Relaxed structures: amorphous Si50Al32Zr18 oxide

A learned potential made each cell by melting and quenching, and DFT then relaxed it at 0 K.

A cell of the glass, with its volume free (Al12O66Si18Zr6), relaxed in r2SCAN+rVV10:
102
Lattice="10.9716 0 0 0 10.9716 0 0 0 10.9716" pbc="T T T"
O 5.23 5.257 0.109
O 5.458 10.348 0.077
Zr 4.668 3.123 0.239
Si 7.971 1.987 0.425
O 9.268 9.304 0.647
O 1.148 1.693 0.721
O 6.514 2.597 0.708
Al 0.246 6.452 0.674
O 1.801 7.293 0.851
O 2.761 9.914 0.978
O 6.937 7.046 1.134
O 3.134 4.01 1.202
O 0.583 4.897 1.335
Al 4.447 10.829 1.332
O 3.874 1.524 1.377
Si 5.654 6.093 1.439
O 9.776 7.183 1.481
O 8.877 1.495 1.644
O 4.412 7.107 1.798
Al 2.213 1.707 2.036
Si 1.934 4.525 2.098
Si 2.831 7.144 2.076
O 0.287 9.407 2.196
Si 9.815 8.64 2.327
Si 1.825 9.802 2.395
O 5.856 4.924 2.534
O 5.165 10.405 2.789
O 8.548 9.516 2.936
O 2.435 5.836 2.974
O 2.028 0.261 3.053
O 1.752 3.206 3.131
O 2.573 8.459 3.096
Al 8.947 2.104 3.262
O 7.406 2.83 3.437
O 8.212 5.396 3.462
Si 6.974 4.355 3.631
O 10.176 3.202 3.748
O 10.009 7.759 3.811
O 9.38 0.594 4.364
Si 0.632 3.176 4.43
Si 8.399 10.21 4.377
Si 5.292 10.517 4.352
Al 8.799 6.576 4.518
O 6.888 10.532 4.777
O 4.553 0.865 4.96
O 4.616 9.208 5.004
O 6.317 4.48 5.082
O 0.924 1.817 5.171
Zr 3.243 7.836 5.244
O 0.736 9.746 5.224
Al 0.035 0.376 5.264
O 0.942 4.453 5.365
O 1.259 7.102 5.38
O 7.362 7.145 5.549
Al 10.74 8.274 5.454
O 9.003 9.249 5.571
O 4.457 6.478 5.74
O 9.95 6.272 5.812
Al 6.074 5.904 5.944
Si 0.527 5.809 6.126
Si 3.995 0.818 6.482
O 2.549 0.126 6.641
O 10.558 0.245 7.008
O 3.882 2.351 7.076
Zr 7.7 8.549 7.101
O 3.023 8.406 7.187
O 10.835 8.426 7.302
O 5.068 0.055 7.394
O 6.597 5.52 7.621
Zr 1.29 9.951 7.619
O 7.896 10.541 7.644
O 0.817 5.879 7.698
O 5.811 8.562 7.787
Si 9.26 0.394 7.97
O 8.82 1.928 8.073
O 8.661 7.112 8.145
O 9.159 4.454 8.265
Si 4.257 8.173 8.259
Si 8.066 5.612 8.354
Si 4.158 2.579 8.628
Al 0.295 7.272 8.62
O 4.387 6.725 8.89
Si 9.554 3.044 9.021
O 0.118 2.667 9.143
O 4.975 3.904 9.063
Zr 5.865 10.615 9.195
Al 5.56 5.524 9.319
O 1.371 8.542 9.308
O 1.723 0.102 9.394
O 3.947 9.349 9.355
O 9.843 10.673 9.363
O 5.09 1.532 9.503
O 2.901 2.668 9.656
O 7.707 9.061 9.757
O 7.401 5.762 9.852
Al 1.374 1.802 10.001
O 10.403 6.723 10.093
Al 2.405 9.63 10.219
O 8.771 3.033 10.441
Si 8.701 10.214 10.432
O 7.747 0.563 10.509
Zr 8.396 7.365 10.827

A cell of the glass, with its volume free (Al10O63Si17Zr7), relaxed in r2SCAN+rVV10:
97
Lattice="10.7601 0 0 0 10.7601 0 0 0 10.7601" pbc="T T T"
Zr 5.392 0.679 0.237
O 0.908 3.987 0.266
O 10.011 5.848 0.275
Al 4.073 7.824 0.294
O 5.384 8.976 0.463
Si 1.784 2.723 0.829
O 2.571 8.383 0.931
O 6.804 4.433 1.184
O 4.607 6.265 1.212
O 7.936 8.678 1.205
O 0.625 1.704 1.345
Si 0.219 5.068 1.305
Si 6.236 5.957 1.251
Al 9.534 9.352 1.355
O 8.803 2.58 1.635
O 1.542 6.025 1.596
O 4.038 0.701 1.687
Si 1.49 7.691 1.842
O 0.025 8.278 1.824
O 6.236 2.017 2.022
O 2.736 3.27 2.037
Si 9.995 1.58 2.118
Si 7.34 3.179 2.056
O 9.576 0.067 2.24
O 6.88 6.679 2.506
O 10.398 4.516 2.703
Al 6.944 8.413 2.676
Zr 4.225 2.078 3.037
Zr 3.302 5.571 3.192
O 2.098 7.497 3.338
O 4.777 4.154 3.409
O 5.475 9.011 3.411
O 7.619 3.794 3.637
O 10.361 1.928 3.738
O 8.076 9.126 3.777
O 4.542 6.704 4.149
O 1.496 10.132 4.266
Zr 9.601 3.752 4.479
Al 0.291 0.531 4.624
O 3.266 1.426 4.559
Al 6.06 3.965 4.579
Si 4.914 8.194 4.677
Al 1.809 8.496 4.686
O 5.822 2.238 4.857
O 2.24 5.271 4.853
O 3.492 8.839 5.206
Si 8.219 9.805 5.176
O 9.797 10.29 5.328
O 10.53 5.058 5.567
O 7.373 0.285 5.744
O 6.052 5.025 5.905
O 5.94 8.269 5.929
Zr 3.074 0.015 5.984
O 1.115 1.121 6.03
O 0.741 7.983 5.968
Si 6.127 1.287 6.144
Si 1.3 5.028 6.143
O 9.298 2.737 6.252
O 8.473 8.58 6.333
O 4.948 0.278 6.51
Al 10.233 8.997 6.528
O 1.763 3.562 6.664
O 3.843 6.452 6.819
Si 5.118 5.558 7.101
Si 1.43 2.127 7.238
Al 7.005 8.126 7.27
O 6.394 2.319 7.374
O 2.371 9.511 7.464
O 1.238 5.857 7.583
O 2.731 1.385 7.891
Si 9.507 2.561 7.885
O 6.269 6.559 7.944
Zr 2.544 7.607 7.913
O 10.124 9.861 8.044
O 4.784 4.305 8.095
O 0.254 2.029 8.289
O 9.676 4.065 8.52
O 8.591 1.43 8.567
Si 5.92 3.236 8.637
O 8.664 6.559 8.646
O 7.403 9.02 8.751
O 7.114 4.311 9.059
Zr 10.434 5.764 9.078
Si 7.265 5.899 9.123
O 0.676 7.877 9.18
Al 8.506 10.562 9.169
Si 2.697 0.703 9.425
O 3.709 7.422 9.41
Si 0.284 9.454 9.354
O 4.1 10.758 9.631
O 1.428 10.503 9.741
O 5.516 2.389 9.916
O 2.548 2.029 10.363
O 9.777 9.772 10.378
O 6.784 6.605 10.526
Al 6.95 8.91 10.513
O 7.261 10.723 10.475

A cell of the glass, with its volume free (Al12O66Si18Zr6), relaxed in r2SCAN+rVV10:
102
Lattice="11.0278 0 0 0 11.0278 0 0 0 11.0278" pbc="T T T"
O 8.508 0.12 0.165
O 3.232 5.998 0.311
O 5.431 1.958 0.539
Al 8.508 3.907 0.611
Al 9.475 6.716 0.559
O 4.074 9.855 0.889
O 1.477 3.804 0.976
Al 1.701 5.529 0.967
Si 8.98 9.809 1.005
Si 0.464 0.231 1.38
O 8.37 5.532 1.408
O 1.779 10.383 1.692
Si 6.007 2.664 1.848
O 7.675 2.828 1.781
O 9.971 3.509 1.808
O 10.275 10.304 1.836
O 10.199 7.547 1.886
O 5.509 4.206 1.999
O 7.83 9.373 1.999
Si 0.537 3.168 2.088
O 0.685 1.567 2.228
Si 3.236 10.004 2.274
O 1.351 6.208 2.487
Zr 6.731 5.489 2.861
O 6.406 7.43 2.884
Si 0.14 7.07 3.061
O 3.242 8.636 3.123
O 5.913 1.789 3.178
Al 8.84 3.101 3.159
O 3.827 0.067 3.386
Si 7.247 8.728 3.371
O 0.748 3.75 3.567
O 0.803 8.309 3.899
Al 5.557 0.337 3.968
O 7.959 4.315 4.047
O 6.375 9.887 4.039
O 10.21 6.27 4.125
O 9.521 2.018 4.269
O 8.409 8.227 4.397
Si 2.314 8.383 4.448
O 3.123 4.388 4.549
O 5.738 5.323 4.687
Si 1.726 3.654 4.827
O 1.986 2.064 5.134
Si 9.297 7.101 5.172
O 2.838 7.151 5.329
Zr 3.11 0.559 5.441
O 2.413 9.694 5.45
O 5.125 0.822 5.657
Si 9.215 1.779 5.82
Zr 4.055 5.65 5.754
Zr 7.159 4.533 6.046
O 8.369 6.137 6.044
O 7.639 2.25 6.122
O 0.938 4.234 6.117
O 10.381 7.864 6.115
O 9.338 0.223 6.162
O 10.008 2.778 6.861
Al 6.286 1.432 6.981
O 5.472 3.146 7
O 4.407 8.847 7.001
O 3.272 4.484 7.239
O 5.795 5.751 7.198
Si 0.337 3.49 7.424
O 2.905 0.259 7.463
Si 10.795 8.443 7.518
Al 2.801 9.466 7.494
O 6.834 10.679 7.534
Al 8.62 10.7 7.619
O 1.124 9.177 7.687
O 7.842 4.385 8
Si 4.378 3.719 8.076
O 9.445 9.202 8.113
O 1.228 2.402 8.197
O 0.062 4.685 8.517
Zr 5.565 9.109 8.47
O 10.718 7.261 8.683
O 7.21 7.919 8.657
O 9.279 0.772 8.783
Al 2.455 1.387 8.775
O 6.666 1.886 8.821
O 4.003 2.329 8.932
O 2.228 6.27 9.019
Zr 6.713 5.839 9.074
Al 7.863 3.113 9.173
Si 0.614 6.002 9.255
Al 8.868 7.956 9.293
O 3.37 9.211 9.277
O 4.638 4.746 9.376
O 4.943 7.148 9.535
Si 3.696 6.117 9.828
O 5.158 10.816 9.785
Al 5.36 1.549 9.931
O 8.641 6.359 9.999
O 2.665 0.531 10.285
Si 9.542 1.04 10.318
O 9.137 2.662 10.386
O 7.187 4.206 10.412
Si 3.677 10.326 10.409
O 0.012 0.729 10.888
O 0.265 6.031 10.869
O 9.195 8.615 10.907

A cell of the glass, with its volume free (Al12O66Si18Zr6), relaxed in r2SCAN+rVV10:
102
Lattice="10.8976 0 0 0 10.8976 0 0 0 10.8976" pbc="T T T"
Si 3.557 1.336 0.149
Si 6.515 4.686 0.134
O 9.066 1.747 0.235
O 6.225 8.813 0.269
O 4.494 0.077 0.682
O 0.799 9.105 0.682
Al 3.925 3.836 0.802
O 7.138 5.977 0.858
O 8.871 9.609 0.938
O 0.775 3.739 1.019
Al 9.819 3.375 1.15
O 3.138 2.352 1.393
O 5.54 4.24 1.385
Zr 7.595 7.957 1.374
Al 9.114 0.408 1.593
O 10.768 0.153 2.035
Si 0.825 9.796 2.199
O 8.277 3.773 2.255
O 3.144 4.675 2.37
O 2.354 10.132 2.423
Al 1.84 3.289 2.53
O 10.164 2.479 2.696
O 8.091 1.044 2.831
O 6.624 8.689 2.871
O 4.763 6.796 3.012
O 2.058 7.106 2.952
Zr 6.774 4.931 3.06
Si 3.285 6.087 3.187
O 0.177 8.713 3.242
O 1.936 1.703 3.418
Si 8.546 2.5 3.404
O 7.944 6.49 3.354
Zr 3.583 0.285 3.625
O 5.037 1.665 3.729
Si 5.429 8.17 3.845
O 1.087 3.943 4.05
O 4.425 9.379 4.043
Si 1.151 7.792 4.148
O 7.091 3.076 4.186
Zr 0.334 1.841 4.573
O 5.387 4.519 4.591
Si 5.471 2.768 4.832
O 3.035 5.827 4.79
O 9.314 2.679 4.917
Al 7.891 7.422 4.911
O 8.73 8.912 4.869
O 10.414 0.099 5.004
O 0.43 6.629 5.063
O 6.137 7.499 5.137
O 1.967 8.682 5.205
O 3.78 3.048 5.381
Al 1.323 5.043 5.371
O 2.842 0.264 5.477
Si 9.091 10.261 5.646
O 7.902 0.429 5.849
Al 4.1 4.894 5.823
O 8.668 6.411 6.162
Si 2.482 9.798 6.259
O 5.931 2.391 6.384
O 1.274 2.318 6.53
Zr 8.114 2.25 6.62
O 0.03 4.754 6.63
Si 2.804 2.869 6.695
O 2.506 4.51 6.721
Al 10.369 6.43 6.748
O 3.741 9.233 7.097
O 9.506 9.859 7.19
O 1.288 10.165 7.303
O 4.94 5.111 7.366
O 7.38 4.063 7.597
Al 7.998 5.667 7.626
O 0.178 7.773 7.567
O 9.708 2.308 7.7
Al 0.187 3.317 7.687
Si 10.885 9.334 7.788
O 3.718 2.41 7.908
O 6.875 6.769 8.306
Zr 5.57 3.058 8.389
O 9.506 5.847 8.53
Si 5.417 6.187 8.506
O 7.192 1.663 8.661
Si 4.009 8.922 8.662
O 4.405 7.355 8.801
O 0.902 3.55 9.226
O 5.127 10.004 9.194
O 10.83 9.715 9.416
O 2.7 8.996 9.547
O 5.559 5.041 9.737
Si 9.911 5.9 10.112
Si 7.657 1.759 10.232
Al 1.586 10.045 10.221
O 4.55 2.452 10.33
O 0.623 5.926 10.309
O 2.222 0.736 10.394
O 7.101 3.287 10.478
Si 1.351 4.461 10.464
O 2.921 4.684 10.595
Si 5.696 10.262 10.7
O 9.357 7.325 10.76
Al 10.115 8.884 10.818
O 6.919 0.449 10.85
O 9.352 4.617 10.881

A cell of the glass, with its volume free (Al10O63Si17Zr7), relaxed in r2SCAN+rVV10:
97
Lattice="10.9867 0 0 0 10.9867 0 0 0 10.9867" pbc="T T T"
O 5.078 5.855 0.274
O 7.209 10.622 0.299
O 10.116 0.408 0.436
O 3.578 1.666 0.357
Al 2.419 2.968 0.851
Si 4.045 0.204 1.028
Zr 0.728 10.67 1.159
O 10.267 4.59 1.25
O 3.706 8.174 1.301
O 1.244 1.875 1.633
Si 6.959 0.38 1.664
O 7.329 1.973 1.757
O 5.346 0.304 1.952
Zr 4.835 6.583 2.049
O 2.871 10.609 1.971
O 3.102 3.964 2.097
O 1.001 8.901 2.262
O 5.682 3.943 2.565
O 6.625 6.96 2.62
Si 9.793 4.322 2.74
O 8.17 4.254 2.828
Al 2.739 8.969 2.777
Si 7.045 3.099 2.886
O 7.741 10.635 2.868
O 0.126 0.241 3.115
Si 0.579 1.805 3.143
Si 4.203 3.88 3.235
O 9.463 8.292 3.173
O 10.432 2.946 3.302
O 10.029 5.613 3.716
O 3.726 7.739 3.668
O 4.126 5.374 3.947
Zr 8.15 6.977 3.898
Zr 10.944 9.241 4.089
O 4.175 2.621 4.19
O 1.639 2.041 4.31
Si 8.087 10.136 4.33
O 6.957 2.437 4.353
O 1.666 6.365 4.549
O 2.093 9.533 4.472
Si 3.237 6.58 4.714
O 7.436 8.732 4.843
O 9.557 10.335 4.904
Al 0.08 5.987 5.098
Si 3.014 2.08 5.179
O 7.218 0.059 5.449
O 3.49 0.579 5.551
O 7.766 5.945 5.558
O 10.335 7.574 5.635
Si 7.571 1.702 5.662
O 9.14 1.973 5.743
Si 2.494 10.312 5.87
O 0.133 4.523 6.03
O 3.668 6.767 6.237
O 2.815 3.141 6.342
O 1.124 10.897 6.461
Al 9.95 3.237 6.615
Al 6.959 9.445 6.587
O 5.689 8.313 6.72
O 3.23 9.291 6.86
O 6.752 1.989 7.016
Al 1.484 3.92 7.101
Si 7.991 5.529 7.126
Si 9.767 7.948 7.207
Si 4.204 8.017 7.165
O 8.637 4.081 7.296
O 8.521 9.022 7.366
O 0.352 2.582 7.514
O 9.13 6.561 7.724
Al 1.001 0.978 7.852
O 0.096 8.478 7.95
O 6.643 5.629 8.025
O 6.482 10.487 8.015
O 1.877 5.132 8.225
Si 6.686 1.106 8.376
O 2.504 1.065 8.665
O 4.041 7.759 8.755
O 10.75 0.3 8.892
O 8.106 0.955 9.168
O 5.443 1.617 9.235
Al 10.943 9.551 9.3
Al 3.887 1 9.601
Zr 7.709 9.582 9.657
Si 1.438 5.255 9.766
O 10.799 5.361 9.841
Al 9.649 1.274 9.958
Zr 6.619 6.008 9.962
O 6.782 7.919 10.066
O 9.489 9.089 10.091
O 9.787 2.951 10.207
O 2.033 6.625 10.43
Zr 3.018 8.287 10.361
O 1.362 9.551 10.414
O 1.929 3.931 10.548
O 8.245 5.114 10.617
O 4.108 10.412 10.566
Si 9.739 4.474 10.672

A cell of the glass, with its volume free (Al12O66Si18Zr6), relaxed in r2SCAN+rVV10:
102
Lattice="10.7961 0 0 0 10.7961 0 0 0 10.7961" pbc="T T T"
O 7.036 7.528 0.021
Al 3.491 2.901 0.186
Si 4.165 10.504 0.172
O 0.871 0.84 0.387
O 3.777 5.603 0.397
O 9.537 7.893 0.418
O 2.113 7.589 0.478
O 8.94 4.882 0.595
Si 10.516 4.987 0.608
O 6.975 1.633 0.807
O 0.437 3.501 1.023
Al 0.391 8.115 1.002
Si 8.099 7.841 1.149
O 6.204 5.1 1.246
Si 3.243 6.779 1.405
O 0.283 6.198 1.546
O 9.467 1.241 1.735
O 4.514 7.766 1.687
O 3.861 10.251 1.741
O 3.004 3.143 1.768
Al 7.778 4.834 1.841
Si 8.003 1.819 2.01
O 7.947 9.203 2.033
Al 0.143 0.371 2.076
O 0.528 9.465 2.083
Si 1.508 3.082 2.296
O 7.989 6.638 2.427
O 7.943 3.305 2.568
Si 4.436 9.056 2.68
O 2.583 6.326 2.777
O 1.233 1.581 2.893
O 7.467 0.821 3.252
Si 7.367 9.963 3.341
O 5.805 9.566 3.363
O 1.188 4.074 3.466
Zr 0.842 5.972 3.747
O 9.656 5.249 3.85
O 9.981 7.749 3.759
Si 8.845 6.615 3.882
O 3.447 8.621 3.892
O 10.51 0.284 4.225
Al 1.206 1.361 4.746
O 8.25 9.829 4.695
O 5.466 7.303 4.818
Zr 8.796 1.115 5.127
O 7.83 2.8 5.114
Zr 10.738 9.167 5.072
O 2.666 2.235 5.185
O 7.927 6.784 5.187
O 1.19 7.5 5.26
Si 4.106 8.056 5.275
O 10.678 2.461 5.529
O 6.154 4.807 5.509
O 1.722 10.527 5.517
O 5.334 2.258 5.697
Si 6.456 6.381 5.706
O 1.18 4.996 5.828
Si 6.563 3.297 5.954
O 4.183 9.405 6.154
Si 3.811 2.207 6.3
O 3.484 6.914 6.313
Si 0.152 3.822 6.414
Al 1.729 6.496 6.632
Si 2.875 10.244 6.678
O 9.993 9.245 6.843
O 9.719 4.654 7.047
O 8.462 0.98 7.061
O 3.531 0.839 7.195
O 3.814 3.458 7.327
O 6.145 6.73 7.26
O 7.055 3.253 7.531
O 2.109 9.275 7.72
O 0.959 3.327 7.774
Al 4.496 6.45 7.97
O 0.602 6.934 8.013
Si 7.935 2.029 8.165
Al 2.518 3.992 8.292
O 2.813 5.741 8.293
Al 10.075 5.728 8.384
O 7.271 8.823 8.474
O 8.729 6.782 8.707
Zr 9.423 8.822 8.723
O 0.837 0.779 8.755
O 4.166 7.867 8.946
O 6.726 1.198 8.997
Al 6.982 7.14 9.036
O 9.129 2.523 9.141
Zr 2.28 7.894 9.162
O 5.696 5.817 9.363
Al 7.035 10.222 9.499
Zr 0.252 2.475 9.71
O 2.289 3.186 9.817
O 0.066 4.926 9.794
O 8.769 10.341 9.753
O 0.532 9.127 9.968
Si 1.256 10.611 9.973
O 2.823 10.073 10.125
Al 5.899 1.957 10.365
O 5.056 3.542 10.355
O 5.587 10.034 10.453
O 4.255 1.328 10.73
Si 5.29 5.142 10.779
